Relaxed structures: I41/amd Sn(110) on Fm-3m ThP(100)

5 cells of Sn(110) on 4 of ThP(100), with [1-10] along [011]; the film is strained by +4.0% and +0.3% in the plane and −1.2% along its normal. The learned potential PET-MAD placed the film on the substrate, for up to three pairs of terminations. DFT then relaxed up to 6 Å on each side of the interface, with the rest of the substrate held and the rest of the film rigid, and the same atoms of each slab alone.

The interface (P16Sn30Th16), relaxed in r2SCAN+rVV10:
62
Lattice="-8.2794 0 0 -4.1397 -8.2794 0 0 0 35.84" pbc="T T F"
P -8.27 -4.144 6.997
P -4.13 -4.144 6.997
P -8.27 -0.004 6.997
P -4.13 -0.004 6.997
Th -10.341 -6.213 7.202
Th -6.202 -6.213 7.202
Th -6.202 -2.073 7.202
Th -2.062 -2.073 7.202
Th -12.416 -8.278 9.99
Th -8.277 -8.278 9.99
P -10.347 -6.21 9.979
P -6.207 -6.21 9.979
Th -8.277 -4.139 9.99
Th -4.137 -4.139 9.99
P -6.207 -2.07 9.979
P -2.067 -2.07 9.979
P -12.41 -8.276 12.946
Th -10.337 -6.207 12.868
Th -6.199 -6.207 12.87
P -4.13 -4.137 12.926
Th -6.2 -2.067 12.867
Th -2.059 -2.068 12.869
P -8.27 -8.278 12.95
P -8.269 -4.138 12.974
P -10.364 -6.211 15.767
P -6.17 -6.205 15.791
Th -4.122 -4.141 15.812
P -6.17 -2.061 15.775
P -2.082 -2.075 15.777
Th -8.265 -8.24 15.863
Th -8.261 -4.138 15.913
Th -8.261 -0.038 15.853
Sn -8.44 -5.918 18.799
Sn -8.374 -2.461 18.827
Sn -4.145 -7.481 19.02
Sn -4.229 -0.889 18.998
Sn -4.097 -4.173 19.096
Sn -6.557 -4.414 20.686
Sn -6.491 -7.654 20.787
Sn -10.574 -6.045 20.825
Sn -2.265 -2.631 20.83
Sn -6.525 -1.136 20.79
Sn -4.504 -5.543 22.939
Sn -8.625 -3.965 22.921
Sn -0.364 -0.6 22.938
Sn -8.613 -7.275 22.964
Sn -4.469 -2.302 22.962
Sn -10.783 -7.88 24.946
Sn -6.643 -6.225 24.946
Sn -2.503 -4.569 24.946
Sn -6.643 -2.913 24.946
Sn -2.503 -1.257 24.946
Sn -4.573 -7.069 27.031
Sn -8.713 -5.413 27.031
Sn -4.573 -3.757 27.031
Sn -8.713 -2.102 27.031
Sn -4.573 -0.446 27.031
Sn -6.648 -7.88 28.986
Sn -10.787 -6.224 28.986
Sn -6.648 -4.568 28.986
Sn -2.508 -2.912 28.986
Sn -6.648 -1.256 28.986

The strained slab of I41/amd Sn(110) alone (Sn30), relaxed in r2SCAN+rVV10:
30
Lattice="-8.2794 0 0 -4.1397 -8.2794 0 0 0 24" pbc="T T F"
Sn -4.083 -7.626 6.981
Sn -8.221 -5.973 6.981
Sn -4.077 -4.313 6.982
Sn -8.221 -2.651 6.976
Sn -4.082 -0.998 6.981
Sn -6.419 -7.7 8.848
Sn -10.558 -6.047 8.847
Sn -6.421 -4.387 8.84
Sn -2.277 -2.728 8.844
Sn -6.419 -1.076 8.846
Sn -8.563 -7.423 11.017
Sn -4.425 -5.765 11.015
Sn -8.565 -4.112 11.014
Sn -4.425 -2.458 11.015
Sn -8.563 -0.802 11.017
Sn -10.866 -7.659 12.986
Sn -6.727 -6.003 12.986
Sn -2.587 -4.348 12.986
Sn -6.727 -2.692 12.986
Sn -2.587 -1.036 12.986
Sn -4.657 -6.848 15.07
Sn -8.796 -5.192 15.07
Sn -4.657 -3.536 15.07
Sn -8.796 -1.88 15.07
Sn -4.657 -0.225 15.07
Sn -6.732 -7.659 17.026
Sn -10.871 -6.003 17.026
Sn -6.732 -4.347 17.026
Sn -2.592 -2.691 17.026
Sn -6.732 -1.035 17.026
